Relaxed surfaces of Sb2TeBr (R-3m)

Miller indices refer to the conventional cell with roughly a = 4.2 Å, c = 51.3 Å. A slab's termination, or an adsorbate's site, needn't be the most stable one. Unless it was free, the lattice is the bulk crystal's, which may come from another functional.

A (0001) slab (2 Br, 4 Sb and 2 Te atoms), relaxed in r2SCAN+rVV10:
8
Lattice="4.2068 0 0 -2.1034 3.6432 0 0 0 28.6755" pbc="T T F"
Br 0 0 7.139
Sb 2.103 1.214 8.916
Te 0 2.429 10.631
Sb 0 0 13.555
Sb 2.103 1.214 15.12
Te 0 2.429 18.045
Sb 0 0 19.76
Br 2.103 1.214 21.536
